Relaxed surfaces of ScNiB2 (Pnma)

Miller indices refer to the conventional cell with roughly a = 5.5 Å, b = 5.0 Å, c = 6.0 Å. A slab's termination, or an adsorbate's site, needn't be the most stable one. Unless it was free, the lattice is the bulk crystal's, which may come from another functional.

A (100) slab with Sc2 beyond the crystal's formula (B16Ni8Sc10), relaxed in r2SCAN:
34
Lattice="5.0144 0 0 0 5.8063 0 0 0 26.3987" pbc="T T F"
Sc 3.761 4.008 7.586
Sc 1.254 1.736 7.677
B 2.94 0.232 8.417
B 4.581 0.232 8.417
Ni 1.254 4.82 8.646
Ni 3.761 1.931 9.307
B 0.409 3.126 9.52
B 2.098 3.126 9.52
Sc 3.761 4.82 10.381
Sc 1.254 0.968 10.462
B 2.918 2.669 11.144
B 4.604 2.669 11.144
Ni 1.254 3.908 11.373
Ni 3.761 1.011 12.149
B 0.411 5.569 12.424
B 2.097 5.569 12.424
Sc 3.761 3.867 13.124
Sc 1.254 1.94 13.275
B 2.918 0.238 13.975
B 4.604 0.238 13.975
Ni 1.254 4.796 14.25
Ni 3.761 1.898 15.026
B 0.411 3.138 15.255
B 2.097 3.138 15.255
Sc 3.761 4.838 15.937
Sc 1.254 0.986 16.017
B 2.916 2.68 16.878
B 4.606 2.68 16.878
Ni 1.254 3.875 17.091
Ni 3.761 0.986 17.753
B 0.433 5.574 17.982
B 2.074 5.574 17.982
Sc 3.761 4.071 18.722
Sc 1.254 1.798 18.812

A (100) slab with Ni2Sc4 beyond the crystal's formula (B32Ni18Sc20), relaxed in r2SCAN:
70
Lattice="7.6719 0 0 1.1169 7.5902 0 0 0 28.2996" pbc="T T F"
Ni 0.4 2.001 7.902
Sc 6.1 0.3 8.456
Sc 2.724 4.006 8.517
Sc 6.157 3.568 8.564
Sc 2.787 7.468 8.563
B 6.15 5.893 9.348
B 5.086 7.126 9.347
B 1.764 2.067 9.415
B 0.664 3.341 9.415
Ni 3.773 1.581 9.624
Ni 8.145 5.399 9.626
Ni 4.309 5.378 10.22
Ni 7.603 1.597 10.365
B 5.597 2.063 10.508
B 4.504 3.334 10.457
B 2.316 5.868 10.455
B 1.217 7.135 10.506
Sc 2.128 3.495 11.319
Sc 6.528 7.294 11.311
Sc 2.289 0.306 11.41
Sc 6.669 4.118 11.41
B 7.582 0.456 12.126
B 6.474 1.741 12.126
B 4.305 4.265 12.075
B 3.205 5.537 12.075
Ni 4.452 2.197 12.333
Ni 1.176 5.976 12.325
Ni 0.62 2.192 13.097
Ni 5.009 5.983 13.087
B 3.749 0.466 13.377
B 2.651 1.743 13.379
B 8.139 4.264 13.381
B 7.036 5.534 13.379
Sc 6.12 0.314 14.079
Sc 2.846 4.116 14.064
Sc 5.943 3.474 14.235
Sc 2.669 7.276 14.221
B 1.753 2.056 14.921
B 0.65 3.326 14.919
B 6.137 5.847 14.92
B 5.04 7.124 14.923
Ni 3.779 1.607 15.212
Ni 8.169 5.398 15.203
Ni 7.613 1.614 15.974
Ni 4.337 5.393 15.967
B 5.584 2.053 16.224
B 4.484 3.325 16.224
B 2.315 5.849 16.173
B 1.207 7.134 16.174
Sc 2.12 3.472 16.889
Sc 6.499 7.284 16.89
Sc 2.261 0.296 16.988
Sc 6.661 4.096 16.981
B 7.572 0.455 17.794
B 6.473 1.722 17.845
B 4.285 4.256 17.842
B 3.192 5.527 17.792
Ni 1.186 5.993 17.934
Ni 4.48 2.213 18.079
Ni 0.644 2.191 18.674
Ni 5.016 6.009 18.676
B 8.125 4.25 18.885
B 7.025 5.523 18.885
B 3.703 0.464 18.953
B 2.638 1.697 18.952
Sc 6.002 0.122 19.737
Sc 2.632 4.023 19.736
Sc 6.065 3.584 19.783
Sc 2.689 7.29 19.844
Ni 8.389 5.589 20.397

A (100) slab with Ni2Sc2 beyond the crystal's formula (B16Ni10Sc10), relaxed in r2SCAN:
36
Lattice="5.0144 0 0 0 5.8063 0 0 0 28.2996" pbc="T T F"
Ni 3.761 1.587 7.896
Sc 3.761 4.803 8.439
Sc 1.254 1.188 8.486
B 2.923 2.705 9.371
B 4.599 2.705 9.371
Ni 1.254 3.884 9.66
Ni 3.761 0.986 10.349
B 0.42 5.586 10.501
B 2.088 5.586 10.501
Sc 3.761 3.895 11.289
Sc 1.254 1.931 11.403
B 2.915 0.23 12.107
B 4.607 0.23 12.107
Ni 1.254 4.798 12.35
Ni 3.761 1.899 13.094
B 0.413 3.138 13.381
B 2.094 3.138 13.381
Sc 3.761 4.837 14.067
Sc 1.254 0.97 14.233
B 2.92 2.669 14.919
B 4.602 2.669 14.919
Ni 1.254 3.907 15.205
Ni 3.761 1.008 15.949
B 0.408 5.577 16.192
B 2.1 5.577 16.192
Sc 3.761 3.876 16.896
Sc 1.254 1.911 17.01
B 2.927 0.22 17.799
B 4.595 0.22 17.799
Ni 1.254 4.821 17.951
Ni 3.761 1.923 18.64
B 0.416 3.101 18.929
B 2.091 3.101 18.929
Sc 3.761 4.618 19.814
Sc 1.254 1.003 19.861
Ni 1.254 4.22 20.403

A (100) slab with Sc2 beyond the crystal's formula (B32Ni16Sc18), relaxed in r2SCAN:
66
Lattice="5.0144 0 0 0 11.6126 0 0 0 26.3987" pbc="T T F"
Sc 3.761 4.657 7.586
Sc 1.254 6.938 7.667
Sc 1.254 1.01 7.782
B 2.943 2.606 8.409
B 4.579 2.606 8.409
B 2.949 8.437 8.389
B 4.572 8.437 8.389
Ni 1.254 3.82 8.611
Ni 1.254 9.642 8.791
Ni 3.761 6.696 9.284
Ni 3.761 0.978 9.381
B 0.415 5.523 9.514
B 2.092 5.523 9.514
B 0.427 11.407 9.642
B 2.08 11.407 9.642
Sc 3.761 9.775 10.144
Sc 3.761 3.831 10.389
Sc 1.254 7.712 10.43
Sc 1.254 1.949 10.515
B 2.921 6.004 11.118
B 4.601 6.004 11.118
B 2.922 0.238 11.176
B 4.599 0.238 11.176
Ni 1.254 4.787 11.383
Ni 1.254 10.617 11.459
Ni 3.761 7.685 12.097
Ni 3.761 1.891 12.242
B 0.409 8.905 12.38
B 2.099 8.905 12.38
B 0.413 3.162 12.468
B 2.094 3.162 12.468
Sc 3.761 4.859 13.131
Sc 3.761 10.612 13.08
Sc 1.254 1.001 13.319
Sc 1.254 6.754 13.268
B 2.92 8.451 13.931
B 4.602 8.451 13.931
B 2.916 2.707 14.019
B 4.606 2.707 14.019
Ni 1.254 9.722 14.157
Ni 1.254 3.927 14.302
Ni 3.761 0.996 14.94
Ni 3.761 6.826 15.016
B 0.415 11.375 15.223
B 2.092 11.375 15.223
B 0.414 5.609 15.281
B 2.093 5.609 15.281
Sc 3.761 9.663 15.884
Sc 3.761 3.9 15.969
Sc 1.254 7.781 16.009
Sc 1.254 1.838 16.254
B 2.934 0.206 16.757
B 4.588 0.206 16.757
B 2.922 6.09 16.885
B 4.599 6.09 16.885
Ni 1.254 10.634 17.018
Ni 1.254 4.916 17.115
Ni 3.761 1.971 17.607
Ni 3.761 7.793 17.788
B 0.442 3.176 18.01
B 2.065 3.176 18.01
B 0.436 9.006 17.989
B 2.072 9.006 17.989
Sc 3.761 10.602 18.617
Sc 3.761 4.674 18.731
Sc 1.254 6.956 18.813

A (100) slab with Ni6Sc6 beyond the crystal's formula (B28Ni20Sc20), relaxed in r2SCAN:
68
Lattice="7.6719 0 0 1.1169 7.5902 0 0 0 28.2996" pbc="T T F"
Ni 4.928 5.755 7.902
Sc 2.953 4.093 8.372
Sc 6.064 0.221 8.53
Sc 2.921 7.366 8.534
Sc 6.319 3.594 8.622
Ni 1.487 2.256 9.037
B 6.203 5.84 9.448
B 5.103 7.118 9.416
Ni 3.831 1.59 9.599
Ni 8.174 5.45 9.67
Ni 7.442 1.504 10.32
Ni 4.349 5.399 10.37
B 5.595 2.098 10.498
B 4.495 3.343 10.478
B 2.329 5.849 10.48
B 1.275 7.158 10.481
Sc 2.106 3.48 11.176
Sc 6.519 7.283 11.346
Sc 2.299 0.319 11.394
Sc 6.666 4.121 11.452
B 7.594 0.473 12.108
B 6.476 1.744 12.125
B 4.277 4.237 12.105
B 3.181 5.518 12.106
Ni 4.448 2.191 12.345
Ni 1.166 5.977 12.325
Ni 0.629 2.204 13.081
Ni 5.01 5.978 13.101
B 3.745 0.466 13.383
B 2.643 1.737 13.372
B 8.14 4.262 13.388
B 7.044 5.539 13.399
Sc 2.835 4.1 14.046
Sc 6.129 0.33 14.092
Sc 2.66 7.261 14.207
Sc 5.953 3.49 14.253
B 1.745 2.051 14.901
B 0.649 3.328 14.912
B 6.146 5.853 14.927
B 5.043 7.124 14.917
Ni 3.779 1.612 15.198
Ni 8.159 5.387 15.218
Ni 7.623 1.613 15.975
Ni 4.34 5.399 15.955
B 5.608 2.072 16.193
B 4.512 3.353 16.195
B 2.313 5.846 16.174
B 1.195 7.117 16.191
Sc 2.122 3.47 16.848
Sc 6.49 7.271 16.905
Sc 2.27 0.308 16.953
Sc 6.683 4.11 17.124
B 7.514 0.432 17.818
B 6.459 1.741 17.82
B 4.294 4.247 17.822
B 3.194 5.493 17.802
Ni 4.44 2.191 17.93
Ni 1.347 6.087 17.98
Ni 0.615 2.14 18.629
Ni 4.958 6.001 18.701
B 3.686 0.473 18.883
B 2.586 1.75 18.852
Ni 7.302 5.335 19.263
Sc 2.47 3.996 19.677
Sc 5.868 0.224 19.765
Sc 2.724 7.37 19.769
Sc 5.836 3.498 19.928
Ni 3.861 1.835 20.397

A (100) slab with Ni6Sc4 beyond the crystal's formula (B24Ni18Sc16), relaxed in r2SCAN:
58
Lattice="5.8063 0 0 0 10.0289 0 0 0 26.9192" pbc="T T F"
Ni 1.181 6.113 8.546
Ni 1.171 1.406 8.555
Ni 5.704 3.754 8.574
Sc 3.871 1.131 9.101
Sc 3.871 6.387 9.088
Sc 2.117 3.757 9.196
Sc 1.59 8.778 9.201
B 0.115 2.167 10.024
B 0.115 5.349 10.005
B 0.144 0.451 10.068
B 0.144 7.068 10.051
Ni 4.736 8.775 10.345
Ni 4.645 3.756 10.552
Ni 1.825 1.246 11.046
Ni 1.826 6.272 11.03
B 3.034 7.943 11.192
B 3.032 9.614 11.193
B 2.993 2.913 11.336
B 2.996 4.596 11.332
Sc 4.724 1.266 11.988
Sc 4.726 6.252 11.967
Sc 0.872 3.755 12.128
Sc 0.873 8.778 12.102
B 2.571 0.404 12.82
B 2.573 5.436 12.83
B 2.584 7.119 12.791
B 2.559 2.084 12.856
Ni 3.821 3.752 13.116
Ni 3.805 8.783 13.054
Ni 0.918 6.277 13.803
Ni 0.902 1.246 13.865
B 5.487 2.91 14.128
B 5.476 4.593 14.09
B 5.463 7.945 14.063
B 5.474 9.625 14.1
Sc 3.776 1.251 14.817
Sc 3.775 6.273 14.792
Sc 1.821 8.762 14.932
Sc 1.823 3.777 14.952
B 0.093 5.433 15.587
B 0.09 7.116 15.583
B 0.129 0.415 15.726
B 0.131 2.086 15.727
Ni 4.73 3.757 15.889
Ni 4.729 8.783 15.873
Ni 1.742 6.273 16.367
Ni 1.833 1.254 16.574
B 3.048 2.961 16.869
B 3.018 4.68 16.914
B 3.018 7.862 16.896
B 3.047 9.578 16.851
Sc 4.493 1.251 17.718
Sc 5.02 6.272 17.723
Sc 0.967 3.642 17.831
Sc 0.968 8.898 17.818
Ni 2.801 6.275 18.346
Ni 4.084 3.915 18.373
Ni 4.074 8.623 18.364
